Relaxed structures from a DFT study of interstitial H near the interface of SiO2 on the polar faces of GaN

They can include metastable forms and reference structures, such as a clean host or a free molecule. Learned potentials proposed many of the starting structures, and made any amorphous part.

A periodic cell (Ga79H7N75O73Si33, charge -1), relaxed in HSE06:
267
Lattice="11.4786 0 0 -0.4415 11.4701 0 0.483 -0.349 25.1699" pbc="T T T"
N 8.507 7.2 0.521
N 9.407 4.179 0.733
N 5.452 7.998 0.733
N 4.613 11.071 0.673
N 1.908 0.401 0.811
N 6.271 4.862 0.777
N 3.242 5.705 0.794
N 0.158 6.484 0.773
N 10.329 1.182 0.942
N 7.219 1.912 0.929
N 1.038 3.453 0.897
N 10.742 9.563 0.867
N 7.741 10.345 0.882
N 4.131 2.675 1.009
Ga 8.036 5.431 1.28
Ga 10.297 7.735 1.304
N 2.361 8.779 1.306
Ga 6.772 0.1 1.424
Ga 3.724 0.829 1.388
Ga 11.151 4.737 1.388
Ga 5.019 6.192 1.414
Ga 1.903 7.002 1.449
Ga 7.233 8.53 1.353
Ga 4.128 9.314 1.393
Ga 1.051 10.062 1.443
Ga 0.6 1.67 1.503
Ga 8.997 2.429 1.466
Ga 2.796 3.964 1.489
Ga 9.478 10.877 1.52
Ga 5.895 3.167 1.554
N 8.078 5.484 3.282
N 10.279 7.762 3.297
N 7.228 8.516 3.313
N 6.775 0.119 3.387
N 3.689 0.859 3.375
N 0.602 1.669 3.435
N 8.969 2.427 3.419
N 2.793 3.94 3.421
N 11.154 4.704 3.354
N 5.008 6.238 3.363
N 1.897 6.931 3.431
N 4.207 9.316 3.39
N 0.981 10.112 3.416
N 9.422 10.835 3.449
N 5.886 3.173 3.47
Ga 2.368 8.793 3.813
Ga 1.918 0.378 4.032
Ga 10.309 1.157 4.038
Ga 7.213 1.889 4.036
Ga 4.103 2.645 4.031
Ga 1.012 3.46 4.018
Ga 9.39 4.226 3.985
Ga 6.337 4.98 4.004
Ga 3.25 5.723 4.027
Ga 0.121 6.488 3.984
Ga 8.535 7.245 3.966
Ga 5.466 8.02 4
Ga 10.74 9.535 4.01
Ga 7.648 10.302 3.995
Ga 4.577 11.075 4.032
N 9.384 4.228 5.943
N 8.518 7.257 5.936
N 2.364 8.812 5.893
N 1.908 0.381 5.981
N 10.3 1.15 5.994
N 7.191 1.9 5.976
N 4.094 2.674 5.987
N 1.006 3.447 5.958
N 6.325 4.981 5.957
N 3.258 5.732 5.966
N 0.122 6.499 5.95
N 5.456 8.018 5.965
N 10.744 9.537 5.961
N 7.647 10.306 5.959
N 4.563 11.087 5.991
Ga 1.924 7.033 6.503
Ga 6.774 0.114 6.596
Ga 3.664 0.881 6.592
Ga 0.602 1.662 6.596
Ga 8.955 2.438 6.554
Ga 5.873 3.2 6.574
Ga 2.761 3.971 6.584
Ga 11.158 4.711 6.565
Ga 8.068 5.491 6.614
Ga 5.007 6.245 6.613
Ga 10.276 7.772 6.578
Ga 7.208 8.53 6.604
Ga 4.112 9.286 6.569
Ga 1.039 10.053 6.57
Ga 9.423 10.808 6.57
N 1.937 7.027 8.449
N 3.65 0.887 8.541
N 8.931 2.44 8.487
N 5.853 3.214 8.526
N 2.721 3.991 8.525
N 11.148 4.695 8.511
N 10.267 7.779 8.53
N 9.441 10.801 8.522
N 6.779 0.123 8.553
N 0.609 1.656 8.555
N 8.041 5.491 8.583
N 5.002 6.251 8.574
N 7.212 8.541 8.57
N 4.138 9.295 8.567
N 1.024 10.074 8.567
Ga 10.273 1.16 9.034
Ga 0.172 6.505 9.014
Ga 7.174 1.934 9.139
Ga 4.056 2.715 9.07
Ga 9.38 4.205 9.15
Ga 2.342 8.777 9.14
Ga 4.554 11.111 9.123
Ga 1.91 0.375 9.229
Ga 0.983 3.445 9.209
Ga 3.22 5.758 9.187
Ga 8.52 7.264 9.22
Ga 5.469 8.01 9.216
Ga 10.755 9.531 9.211
Ga 7.685 10.325 9.183
Ga 6.274 4.969 9.261
N 10.235 1.175 10.913
N 0.226 6.51 10.885
N 3.985 2.752 10.95
N 7.129 1.948 11.086
N 9.359 4.195 11.091
N 3.23 5.754 11.113
N 2.379 8.785 11.095
N 7.746 10.358 11.129
N 4.535 11.139 11.107
N 0.899 3.421 11.235
N 8.513 7.255 11.196
N 5.487 8.039 11.242
N 10.786 9.477 11.249
N 1.927 0.394 11.294
N 6.217 4.948 11.277
Ga 4.132 9.331 11.465
Ga 11.105 4.837 11.62
Ga 6.798 0.15 11.683
Ga 3.745 1.034 11.712
Ga 0.439 1.566 11.703
Ga 8.922 2.405 11.674
Ga 5.72 3.111 11.714
Ga 10.352 7.591 11.671
Ga 9.541 10.896 11.687
Ga 2.721 3.991 11.796
Ga 8.02 5.438 11.783
Ga 1.899 6.989 11.789
Ga 7.273 8.606 11.882
Ga 1.091 10.017 11.895
Ga 4.908 6.262 11.975
O 10.623 6.046 13.072
O 10.939 0.315 13.203
O 4.882 2.065 13.184
H 2.739 3.935 13.326
H 1.689 6.908 13.304
O 6.63 -0.182 13.42
O 8.931 1.989 13.438
O 8.181 5.294 13.575
O 1.41 9.701 13.638
O 7.411 8.93 13.673
O 4.74 6.399 13.803
Si 9.805 0.92 14.257
Si 9.597 5.581 14.253
Si 7.059 10.345 14.376
O 8.464 11.123 14.743
Si 4.945 2.44 14.776
O 3.518 10.616 14.842
O 6.026 3.659 14.875
Si 2.336 9.485 14.914
O 10.147 4.257 14.97
O 3.091 8.06 14.982
Si 3.882 6.662 15.144
O 3.492 2.889 15.318
O 2.789 5.457 15.35
O 9.582 6.824 15.289
O 10.55 1.675 15.478
O 5.439 1.191 15.648
O 0.966 3.466 15.687
O 6.058 10.211 15.658
Si 10.874 3.197 15.937
Si 2.475 3.985 15.936
Si 4.707 11.081 15.851
O 7.305 5.855 16.023
Si 6.739 4.327 16.167
O 1.464 9.65 16.248
Si 8.456 6.948 16.428
O 4.738 6.764 16.558
O 8.092 8.515 16.64
O 7.884 3.327 16.698
O 10.363 9.896 16.689
O 5.59 4.428 17.31
O 4.155 10.883 17.345
Si 0.337 9.608 17.372
Si 8.927 9.682 17.41
O 10.331 3.362 17.47
O 2.618 4.031 17.523
O 8.008 10.996 17.608
Si 5.211 5.909 17.873
O 9.041 6.473 17.855
Si 8.8 3.22 18.038
O 0.298 8.128 18.066
O 0.68 10.821 18.404
O 6.538 6.402 18.711
Si 4.806 -0.052 18.847
O 8.566 1.825 18.793
Si 7.935 0.347 18.921
Si 2.663 4.84 18.902
O 3.99 5.778 18.917
O 9.344 9.272 18.925
O 6.343 0.394 19.017
O 3.913 1.272 19.113
O 8.332 4.365 19.093
O 1.345 5.778 19.053
Si 8.084 5.969 19.061
Si 0.866 7.302 19.347
O 2.217 8.102 19.71
O 3.958 10.159 19.781
Si 1.062 -0.124 19.942
O 2.785 3.673 19.998
O 1.608 1.374 20.218
Si 3.076 2.102 20.239
Si 9.346 10.146 20.296
O 8.025 11.069 20.261
O 11.015 -0.283 20.434
O 8.577 6.639 20.43
O 11.201 7.216 20.52
Si 2.779 9.364 20.538
O 1.547 10.368 20.804
Si 9.755 7.402 21.245
O 9.427 8.984 21.398
O 3.982 2.092 21.572
O 3.183 8.779 21.961
O 5.285 -0.04 22.415
Si 4.84 1.451 22.785
O 9.667 6.796 22.765
Si 2.366 8.818 23.357
O 5.758 8.909 23.399
O 6.105 2.212 23.462
O 1.193 7.719 23.486
O 9.857 2.276 23.618
O 4.894 4.355 23.623
O 11.066 4.703 23.614
O 2.348 5.05 23.62
O 1.698 10.306 23.571
O 8.387 4.412 23.67
O 7.024 6.554 23.689
O 1.129 1.234 23.8
O 4.365 6.82 23.826
Ga 5.57 10.626 23.846
O 9.896 10.681 23.848
O 7.755 -0.282 23.861
O 3.69 1.139 23.949
Si 8.573 7.052 23.943
O 8.365 8.638 23.852
Ga 6.624 3.959 23.982
Ga 0.834 5.982 23.982
Ga 10.87 0.906 24.139
Si 9.835 3.804 24.079
Si 5.772 7.533 24.13
Si 2.34 0.29 24.219
Si 3.798 5.347 24.172
H 3.407 8.844 24.345
Si 8.447 10.168 24.283
H 1.542 3.058 25.045
H 11.21 9.318 25.02
H 7.669 1.516 25.075
H 4.643 2.349 25.163

A periodic cell (Ga79H6N75O73Si33), relaxed in r2SCAN:
266
Lattice="11.4786 0 0 -0.4415 11.4701 0 0.483 -0.349 25.1699" pbc="T T T"
N 8.497 7.264 0.514
N 9.413 4.252 0.708
N 0.154 6.591 0.705
N 5.457 8.084 0.72
N 4.626 11.165 0.656
N 1.929 0.502 0.786
N 1.041 3.53 0.844
N 6.267 4.947 0.758
N 3.226 5.79 0.753
N 2.374 8.874 0.839
N 10.754 9.641 0.841
N 10.342 1.25 0.905
N 7.232 1.987 0.906
N 7.755 10.414 0.854
N 4.139 2.762 0.994
Ga 11.161 4.828 1.343
Ga 8.038 5.498 1.277
Ga 10.286 7.816 1.286
Ga 7.231 8.605 1.348
Ga 4.092 9.388 1.326
Ga 6.79 0.174 1.413
Ga 3.746 0.92 1.394
Ga 9.011 2.501 1.447
Ga 5.01 6.273 1.39
Ga 1.919 7.147 1.361
Ga 1.1 10.11 1.358
Ga 0.607 1.749 1.484
Ga 5.907 3.245 1.534
Ga 2.797 4.052 1.459
Ga 9.49 10.948 1.508
N 11.172 4.783 3.313
N 8.084 5.549 3.269
N 5.009 6.308 3.338
N 10.28 7.832 3.272
N 7.226 8.587 3.303
N 4.159 9.376 3.332
N 1.027 10.149 3.345
N 6.783 0.179 3.371
N 3.7 0.934 3.363
N 0.613 1.732 3.41
N 8.982 2.492 3.398
N 2.794 4.022 3.392
N 1.911 7.063 3.352
N 9.44 10.901 3.431
N 5.895 3.241 3.451
Ga 0.14 6.568 3.947
Ga 2.373 8.868 3.928
Ga 1.929 0.431 4.001
Ga 10.319 1.223 4.03
Ga 7.221 1.956 4.024
Ga 4.109 2.726 4.017
Ga 1.02 3.529 3.999
Ga 9.405 4.296 3.966
Ga 6.339 5.049 3.993
Ga 3.242 5.813 3.989
Ga 8.536 7.312 3.956
Ga 5.453 8.095 3.969
Ga 10.767 9.6 3.978
Ga 7.662 10.367 3.99
Ga 4.579 11.133 4.006
N 1.015 3.504 5.939
N 9.396 4.285 5.925
N 6.329 5.041 5.945
N 3.257 5.799 5.936
N 0.14 6.559 5.919
N 8.527 7.315 5.924
N 5.457 8.082 5.941
N 2.371 8.87 5.919
N 10.763 9.597 5.934
N 7.659 10.362 5.949
N 1.915 0.431 5.954
N 10.311 1.206 5.982
N 7.201 1.958 5.963
N 4.101 2.734 5.972
N 4.571 11.138 5.969
Ga 8.965 2.494 6.549
Ga 1.928 7.081 6.521
Ga 6.783 0.17 6.587
Ga 3.673 0.936 6.577
Ga 0.614 1.717 6.585
Ga 5.882 3.257 6.569
Ga 2.77 4.033 6.569
Ga 11.167 4.77 6.553
Ga 8.077 5.545 6.605
Ga 5.01 6.306 6.598
Ga 10.289 7.83 6.562
Ga 7.214 8.585 6.595
Ga 4.132 9.346 6.586
Ga 1.039 10.118 6.587
Ga 9.436 10.863 6.563
N 6.788 0.167 8.544
N 3.66 0.932 8.53
N 0.624 1.701 8.549
N 8.943 2.483 8.482
N 5.865 3.259 8.522
N 2.734 4.043 8.513
N 11.157 4.744 8.501
N 1.946 7.075 8.459
N 10.28 7.826 8.517
N 9.453 10.846 8.517
N 8.052 5.532 8.577
N 5.009 6.3 8.563
N 7.218 8.584 8.565
N 4.146 9.34 8.571
N 1.035 10.12 8.575
Ga 10.286 1.204 9.037
Ga 0.178 6.551 9.022
Ga 7.185 1.975 9.14
Ga 4.066 2.76 9.067
Ga 4.566 11.158 9.128
Ga 1.924 0.421 9.236
Ga 0.996 3.494 9.199
Ga 9.39 4.245 9.152
Ga 3.233 5.803 9.194
Ga 8.532 7.306 9.213
Ga 5.477 8.053 9.225
Ga 2.353 8.824 9.162
Ga 10.764 9.573 9.217
Ga 7.695 10.369 9.183
Ga 6.281 5.015 9.258
N 10.252 1.209 10.922
N 3.995 2.787 10.949
N 0.237 6.545 10.894
N 7.141 1.975 11.092
N 9.369 4.221 11.098
N 3.242 5.793 11.12
N 2.389 8.824 11.123
N 7.756 10.386 11.133
N 4.549 11.176 11.106
N 0.919 3.462 11.228
N 8.526 7.28 11.192
N 1.94 0.422 11.317
N 6.221 4.985 11.283
N 5.495 8.068 11.258
N 10.799 9.508 11.252
Ga 4.148 9.371 11.492
Ga 11.118 4.867 11.626
Ga 6.809 0.178 11.705
Ga 3.762 1.068 11.727
Ga 0.46 1.609 11.693
Ga 8.932 2.43 11.691
Ga 5.733 3.142 11.709
Ga 10.36 7.624 11.679
Ga 9.55 10.924 11.695
Ga 2.738 4.027 11.8
Ga 8.027 5.466 11.786
Ga 1.909 7.02 11.807
Ga 7.288 8.628 11.88
Ga 1.093 10.045 11.934
Ga 4.914 6.293 12.003
O 10.634 6.051 13.091
O 10.923 0.29 13.224
O 4.905 2.022 13.17
H 2.77 3.966 13.324
H 1.706 6.918 13.315
O 8.892 1.951 13.447
O 6.182 11.235 13.43
O 8.173 5.303 13.582
O 7.447 8.892 13.683
O 1.359 9.678 13.691
O 4.727 6.407 13.845
Si 9.783 0.892 14.27
Si 9.6 5.566 14.257
Si 7.069 10.3 14.389
Si 4.95 2.399 14.762
O 3.519 10.579 14.829
O 8.456 11.094 14.788
O 6.012 3.641 14.853
Si 2.318 9.466 14.947
O 10.126 4.221 14.96
O 3.04 8.025 15.057
Si 3.847 6.629 15.184
O 3.477 2.824 15.272
O 9.595 6.784 15.327
O 2.767 5.404 15.361
O 10.516 1.641 15.504
O 5.444 1.154 15.657
O 0.944 3.421 15.671
O 6.059 10.155 15.669
Si 4.713 11.037 15.836
Si 10.85 3.167 15.937
Si 2.463 3.914 15.906
O 7.268 5.863 16.031
Si 6.725 4.316 16.145
O 1.505 9.684 16.329
Si 8.446 6.933 16.437
O 4.659 6.702 16.638
O 8.153 8.523 16.63
O 7.883 3.321 16.667
O 10.442 9.957 16.824
O 5.579 4.362 17.299
O 4.154 10.807 17.337
Si 8.961 9.676 17.442
O 10.313 3.336 17.48
O 2.634 3.897 17.495
Si 0.398 9.519 17.459
O 8.01 10.966 17.638
Si 5.151 5.804 17.918
O 8.983 6.464 17.888
Si 8.771 3.196 18.026
O 0.297 7.982 18.016
O 0.859 10.507 18.705
Si 4.778 -0.101 18.823
O 8.495 1.803 18.785
O 6.466 6.334 18.763
Si 7.918 0.311 18.944
Si 2.598 4.662 18.893
O 1.28 5.615 19.018
O 3.945 5.577 18.983
O 9.349 9.238 18.965
O 6.321 0.261 19.078
O 3.91 1.241 19.066
O 8.296 4.326 19.093
Si 8.027 5.926 19.081
Si 0.826 7.138 19.299
O 2.238 7.904 19.645
O 3.793 10.151 19.793
O 2.549 3.457 19.965
Si 0.673 11.066 20.212
Si 3.129 1.987 20.284
Si 9.329 10.094 20.345
O 8.05 11.069 20.293
O 8.537 6.586 20.456
O 11.181 7.138 20.495
Si 2.842 9.1 20.498
O 1.865 0.964 20.565
O 10.601 11.091 20.573
Si 9.734 7.335 21.248
O 1.416 9.853 21.152
O 9.419 8.918 21.424
O 4.158 2.212 21.494
O 3.222 8.585 21.981
O 5.284 0.048 22.427
Si 4.902 1.564 22.78
O 9.66 6.779 22.784
Si 1.873 9.019 22.783
O 0.889 7.885 23.255
O 5.726 9.01 23.388
O 6.154 2.315 23.48
O 2.322 5.274 23.524
O 9.862 2.325 23.593
O 4.862 4.456 23.581
O 11.092 4.719 23.573
O 1.124 1.121 23.658
O 8.392 4.489 23.652
O 6.992 6.617 23.671
O 2.067 10.321 23.665
O 7.788 -0.218 23.81
O 4.34 6.955 23.831
O 8.357 8.677 23.826
O 9.918 10.706 23.795
O 3.678 1.329 23.889
Ga 0.759 6.093 23.924
Si 8.553 7.086 23.943
Ga 5.59 10.726 23.859
Ga 6.608 4.09 23.974
Ga 10.864 0.944 24.116
Si 9.833 3.857 24.055
Si 3.776 5.475 24.13
Si 5.758 7.631 24.122
Si 2.412 0.385 24.216
Si 8.46 10.212 24.252
H 1.547 3.151 24.99
H 11.178 9.385 24.994
H 7.679 1.605 25.05
H 4.652 2.439 25.147
